Relaxed structures: P-4m2 InGaSb2(112) [zincblende (110)] on Ia-3 Y2O3(110)

3 cells of InGaSb2(112) on 2 of Y2O3(110), with [20-1] along [001]; the film is strained by −2.8% and −3.6% in the plane and +2.3% along its normal. The learned potential PET-MAD placed the film on the substrate, for up to three pairs of terminations. DFT then relaxed up to 6 Å on each side of the interface, with the rest of the substrate held and the rest of the film rigid, and the same atoms of each slab alone.

The strained slab of P-4m2 InGaSb2(112) [zincblende (110)] alone (30 Ga, 30 In and 60 Sb atoms), relaxed in r2SCAN+rVV10:
120
Lattice="6.1113 8.6428 0 -12.2227 8.6428 0 0 0 34.56" pbc="T T F"
Sb 0.04 4.289 6.539
Sb -6.071 12.932 6.539
Sb 0.04 12.933 6.539
Sb -11.894 8.829 6.778
Sb -5.783 8.83 6.777
Sb 0.328 8.83 6.778
Ga -1.155 2.198 7.529
In -7.282 6.604 7.452
In -1.171 6.603 7.452
Ga -7.266 10.841 7.53
Ga -1.155 10.841 7.529
In -7.283 15.245 7.452
In -4.777 4.417 9.07
In 1.335 4.416 9.07
In -4.777 13.059 9.07
Ga -10.815 8.71 9.215
Ga -4.704 8.71 9.215
Ga 1.408 8.71 9.215
Sb -9.245 10.822 9.242
Sb -3.134 10.822 9.242
Sb 2.978 10.822 9.242
Sb -9.229 6.626 9.416
Sb -3.117 6.627 9.416
Sb 2.994 6.626 9.416
Sb -6.168 8.679 11.449
Sb -0.057 8.679 11.449
Sb 6.054 8.679 11.449
In -1.643 2.293 11.592
Sb -6.097 4.492 11.585
Sb 0.015 4.492 11.585
Ga -7.708 6.558 11.594
Ga -1.597 6.558 11.594
Ga 4.514 6.557 11.594
In -7.755 10.936 11.592
In -1.644 10.936 11.592
Sb -6.096 13.135 11.585
Ga -4.679 4.43 13.847
Ga 1.432 4.43 13.847
Sb -9.221 6.523 13.755
Sb -3.11 6.523 13.755
Sb 3.001 6.523 13.755
In -10.837 8.752 13.847
In -4.726 8.752 13.847
In 1.385 8.752 13.847
Ga -4.679 13.073 13.847
Sb -3.111 2.337 13.938
Sb -9.222 10.98 13.938
Sb -3.111 10.98 13.938
Sb -6.165 4.397 16.048
Sb -0.054 4.397 16.048
Sb -6.165 13.04 16.048
Ga -1.623 2.304 16.139
In -7.782 6.626 16.14
In -1.67 6.626 16.14
In 4.441 6.626 16.14
Ga -7.735 10.947 16.139
Ga -1.624 10.947 16.139
Sb -0.055 0.212 16.231
Sb -6.167 8.854 16.231
Sb -0.055 8.854 16.231
Sb -3.11 2.272 18.341
Sb -9.221 10.914 18.341
Sb -3.11 10.914 18.341
In -4.726 4.5 18.432
In 1.385 4.5 18.432
Ga -10.79 8.821 18.432
Ga -4.679 8.821 18.432
Ga 1.432 8.821 18.432
In -4.726 13.143 18.432
Sb -9.222 6.729 18.523
Sb -3.111 6.729 18.523
Sb 3 6.729 18.523
Sb -0.054 0.146 20.633
Sb -6.165 8.789 20.633
Sb -0.054 8.789 20.633
In -1.67 2.374 20.725
Ga -7.735 6.696 20.725
Ga -1.623 6.696 20.725
Ga 4.488 6.696 20.725
In -7.782 11.017 20.725
In -1.67 11.017 20.725
Sb -6.167 4.603 20.816
Sb -0.055 4.603 20.816
Sb -6.167 13.246 20.816
Sb -9.221 6.663 22.926
Sb -3.11 6.663 22.926
Sb 3.002 6.663 22.926
Ga -4.679 4.57 23.017
Ga 1.432 4.57 23.017
In -10.837 8.891 23.018
In -4.726 8.891 23.018
In 1.385 8.891 23.018
Ga -4.679 13.213 23.017
Sb -3.111 2.477 23.109
Sb -9.222 11.12 23.109
Sb -3.111 11.12 23.109
Sb -6.211 4.525 25.166
Sb -0.1 4.525 25.166
Sb -6.211 13.168 25.166
Sb -0.098 0.325 25.361
Ga -1.67 2.431 25.37
In -7.879 6.742 25.422
In -1.768 6.742 25.422
In 4.343 6.742 25.422
Sb -6.21 8.968 25.361
Sb -0.098 8.968 25.361
Ga -7.782 11.073 25.37
Ga -1.67 11.073 25.37
Ga -10.33 8.945 27.049
Ga -4.219 8.945 27.049
Ga 1.893 8.945 27.049
In -4.249 4.568 27.099
In 1.862 4.568 27.099
In -4.249 13.211 27.099
Sb -2.78 2.336 27.8
Sb -8.892 10.979 27.8
Sb -2.78 10.979 27.8
Sb -9.11 6.86 27.999
Sb -2.999 6.86 27.999
Sb 3.113 6.86 27.999

The interface (30 Ga, 30 In, 120 O, 60 Sb and 80 Y atoms), relaxed in r2SCAN+rVV10:
320
Lattice="6.1113 8.6428 0 -12.2227 8.6428 0 0 0 56" pbc="T T F"
O 0.858 4.26 7.527
O -2.197 12.902 7.527
O -8.394 10.981 7.59
O 0.773 10.981 7.59
O -2.515 5.924 7.746
Y -7.908 8.86 7.716
Y 1.259 8.86 7.716
O -5.571 14.566 7.746
O -6.718 6.985 7.788
O 2.449 6.985 7.788
Y 1.542 2.227 7.895
Y -4.557 6.529 7.922
Y 4.61 6.529 7.922
Y -1.514 10.87 7.895
O -0.659 1.963 8.098
Y -1.24 4.171 8.07
O -9.955 8.663 8.134
O -0.788 8.663 8.134
O -3.715 10.606 8.098
Y -4.295 12.814 8.07
Y -7.443 5.346 9.237
Y 1.724 5.346 9.237
O -5.128 5.229 9.514
Y -1.715 7.266 9.547
O -3.915 7.834 9.471
O 5.252 7.834 9.471
O -6.97 9.462 9.536
O 2.197 9.462 9.536
O -8.183 13.872 9.514
Y -4.771 15.909 9.547
Y -7.813 11.641 9.626
Y 1.353 11.641 9.626
O 2.087 3.109 9.813
O -2.564 3.384 9.768
O -0.466 5.402 9.77
O -0.969 11.751 9.813
O -5.62 12.027 9.768
O -3.521 14.044 9.77
Y -1.69 1.26 9.874
Y -4.746 9.903 9.874
O -9.899 8.544 11.183
O -0.732 8.544 11.183
O -7.11 6.441 11.258
O 2.057 6.441 11.258
Y -4.788 6.633 11.304
Y 4.379 6.633 11.304
O -0.462 2.312 11.45
O -3.517 10.955 11.45
Y -1.515 4.332 11.522
Y -7.643 8.645 11.536
Y 1.524 8.645 11.536
Y -4.57 12.975 11.522
O -2.58 6.342 11.584
O -5.636 14.985 11.584
O -5.371 8.72 11.846
O 3.796 8.72 11.846
Y -10.487 10.668 11.753
Y -1.32 10.668 11.753
O -8.169 10.855 11.754
O 0.998 10.855 11.754
Y -10.496 7.422 13.143
Y -1.329 7.422 13.143
O -2.583 3.242 13.222
O -5.117 5.587 13.231
O -5.638 11.884 13.222
O -8.173 14.229 13.231
O -0.473 5.26 13.304
O -3.529 13.903 13.304
Y -1.329 1.361 13.386
Y -7.441 5.683 13.386
Y 1.726 5.683 13.386
Y -4.385 10.004 13.386
O 2.061 3.468 13.469
O -8.306 7.841 13.542
O 0.861 7.841 13.542
O -0.994 12.111 13.469
Y -4.782 3.381 13.63
O -11.361 9.449 13.55
O -2.194 9.449 13.55
Y -7.838 12.024 13.63
O -5.25 8.638 14.938
O 3.917 8.638 14.938
Y -1.726 4.462 15.014
O -2.329 6.713 15.02
Y -4.782 13.105 15.014
O -5.385 15.356 15.02
O -8.44 10.482 15.176
O 0.727 10.482 15.176
Y 1.528 2.161 15.257
O -0.727 2.482 15.339
Y -4.583 6.482 15.257
Y 4.583 6.482 15.257
Y -1.528 10.803 15.257
O -3.782 11.125 15.339
O -6.838 6.251 15.495
O 2.329 6.251 15.495
Y -7.441 8.502 15.501
Y 1.726 8.502 15.501
O -3.917 4.326 15.577
O -6.973 12.969 15.577
Y -1.329 0.94 16.886
Y -4.385 9.583 16.886
O 2.194 3.515 16.965
O -0.862 5.123 16.973
O -11.228 9.496 17.046
O -2.061 9.496 17.046
O -0.862 12.158 16.965
O -3.917 13.766 16.973
Y -1.726 7.282 17.129
Y -7.838 11.603 17.129
Y 1.329 11.603 17.129
Y -4.782 15.924 17.129
O -8.694 7.704 17.211
O 0.473 7.704 17.211
O -4.05 7.377 17.284
O 5.117 7.377 17.284
O -6.584 9.722 17.293
O 2.583 9.722 17.293
Y -7.838 5.542 17.372
Y 1.329 5.542 17.372
O -3.782 4.231 18.681
O -6.838 12.874 18.681
O -0.994 2.119 18.762
Y 1.329 2.301 18.757
O -4.05 10.761 18.762
Y -1.726 10.944 18.757
O -6.584 6.624 18.919
O 2.583 6.624 18.919
Y -1.528 4.321 19
Y -7.639 8.643 19
Y 1.528 8.643 19
Y -4.583 12.964 19
O -8.694 10.661 19.081
O 0.473 10.661 19.081
Y -4.385 6.342 19.243
O -2.061 6.524 19.238
Y -7.441 14.984 19.243
O -5.117 15.167 19.238
O 0.727 4.412 19.319
O -2.329 13.055 19.319
Y -4.373 3.124 20.638
Y -7.476 11.748 20.621
O 0.465 7.548 20.701
O -8.724 7.562 20.687
O -2.067 9.897 20.697
O -6.6 9.59 20.769
O 2.598 9.576 20.782
O -11.205 9.905 20.761
Y -4.397 9.98 20.842
Y -1.333 1.37 20.871
Y -7.434 5.69 20.856
Y 1.74 5.67 20.872
O -4.048 7.803 20.912
O 5.149 7.782 20.943
O -2.169 3.547 21.046
O -5.261 5.147 21.007
O -5.273 12.169 21.03
O -8.301 13.778 21.009
Y -1.736 7.713 21.075
Y -4.796 16.338 21.117
O 0.706 11 22.447
O 0.953 4.27 22.488
Y -7.841 8.771 22.482
Y 1.327 8.772 22.491
O -8.517 11.026 22.486
O -2.259 13.012 22.481
O -2.349 6.204 22.664
Y 1.492 2.126 22.805
Y 4.56 6.481 22.802
Y -4.619 6.556 22.793
O -6.87 6.808 22.776
O 2.334 6.804 22.799
Y -1.526 10.809 22.757
O -5.289 14.799 22.766
O -3.793 10.554 22.943
Y -4.445 12.751 22.944
O -0.739 1.949 22.974
Y -1.339 4.209 23.09
O -0.872 8.658 23.089
O -10.03 8.629 23.185
O -5.18 5.038 24.173
O -6.809 9.516 24.203
Y -7.353 5.198 24.276
Y 1.758 5.252 24.317
O 5.339 7.957 24.26
O -8.255 13.653 24.275
O 2.212 9.466 24.375
Y -1.751 7.282 24.461
O -3.838 7.926 24.451
Y -7.761 11.597 24.49
Y 1.302 11.603 24.532
O -2.581 3.264 24.601
O -0.354 5.654 24.592
O -5.618 12.003 24.578
Y -4.836 15.938 24.57
Y 4.259 9.83 24.684
Y -4.83 9.851 24.735
O -0.979 11.678 24.663
O 1.974 2.999 25.003
O -3.144 14.606 25.346
Sb 2.151 7.574 26.95
In -10.448 11.003 27.032
Sb -5.938 4.617 27.274
Sb -2.005 5.632 27.348
Sb -7.788 10.146 27.342
In -2.642 13.91 27.293
Sb -12.07 8.68 27.38
Sb -3.857 11.409 27.456
In -0.403 7.813 28.027
Ga 3.782 9.299 28.037
Ga -6.278 12.137 28.049
Ga -4.344 6.452 28.142
In 2.513 6.191 29.484
Sb 1.139 3.767 29.559
Sb -6.999 14.13 29.62
Sb -2.946 2.52 29.742
Ga -1.33 4.624 29.728
Sb -9.148 6.665 29.744
In 0.474 11.962 29.701
Sb -4.95 8.324 29.83
In -7.643 8.972 29.846
Ga -5.459 16.285 29.798
Ga -3.434 10.457 29.855
Sb -0.965 9.618 30.019
Sb -1.864 6.026 31.94
Sb 0.135 0.382 31.981
Ga 1.591 2.57 31.962
Sb -3.98 11.884 31.999
In -6.633 12.677 32.002
Ga -2.49 14.026 32.035
In -4.511 6.802 32.104
Sb 2.092 7.357 32.056
Ga -0.383 8.179 32.147
In 3.565 9.684 32.084
Sb -6.111 4.564 32.153
Sb -8.159 10.376 32.171
Sb 1.151 3.911 34.252
In -1.489 4.692 34.344
Ga 2.601 6.088 34.344
Sb -9.035 6.792 34.252
Ga -7.585 8.969 34.344
Sb -0.886 9.673 34.252
In -3.526 10.454 34.344
Ga 0.564 11.85 34.344
In -5.563 16.215 34.344
Sb -3.052 2.426 34.435
Sb -5.089 8.188 34.435
Sb -7.126 13.95 34.435
Sb -6.012 4.619 36.545
Sb 2.136 7.5 36.545
Sb -8.049 10.381 36.545
In 1.534 2.519 36.637
Ga -4.562 6.797 36.636
In -0.503 8.281 36.637
Ga 3.586 9.678 36.636
Ga -6.599 12.558 36.636
In -2.54 14.043 36.637
Sb -0.029 0.254 36.728
Sb -2.066 6.016 36.728
Sb -4.103 11.777 36.728
Sb -2.989 2.447 38.838
Sb -5.027 8.209 38.838
Sb -7.064 13.971 38.838
Ga -1.539 4.624 38.929
In 2.519 6.109 38.929
In -7.666 8.99 38.929
Ga -3.577 10.386 38.929
In 0.482 11.871 38.929
Ga -5.614 16.148 38.929
Sb 0.956 3.843 39.021
Sb -9.229 6.724 39.021
Sb -1.081 9.605 39.021
Sb 0.033 0.275 41.131
Sb -2.004 6.037 41.131
Sb -4.041 11.798 41.131
Ga 1.483 2.452 41.222
In -4.643 6.817 41.222
Ga -0.554 8.214 41.222
In 3.505 9.698 41.222
In -6.681 12.579 41.222
Ga -2.591 13.976 41.222
Sb -6.206 4.552 41.313
Sb 1.942 7.433 41.313
Sb -8.244 10.314 41.313
Sb 1.019 3.864 43.423
Sb -9.167 6.745 43.423
Sb -1.018 9.626 43.423
In -1.621 4.645 43.515
Ga 2.469 6.041 43.515
Ga -7.717 8.922 43.515
In -3.658 10.407 43.515
Ga 0.432 11.803 43.515
In -5.695 16.169 43.515
Sb -3.184 2.38 43.606
Sb -5.221 8.141 43.606
Sb -7.258 13.903 43.606
Sb -6.148 4.62 45.663
Sb 2.001 7.501 45.663
Sb -8.185 10.382 45.663
Sb -0.15 0.257 45.859
In 1.392 2.573 45.919
Sb -2.187 6.019 45.859
Ga -4.697 6.799 45.868
In -0.645 8.335 45.919
Ga 3.452 9.68 45.868
Sb -4.224 11.78 45.859
Ga -6.734 12.56 45.868
In -2.682 14.097 45.919
Ga -1.503 4.149 47.547
Ga -3.54 9.911 47.547
Ga -5.577 15.672 47.547
In 2.614 5.637 47.596
In -7.571 8.518 47.596
In 0.577 11.399 47.596
Sb -2.941 2.115 48.297
Sb -4.978 7.877 48.297
Sb -7.015 13.638 48.297
Sb 0.87 3.694 48.496
Sb -1.167 9.455 48.496
Sb -3.204 15.217 48.496
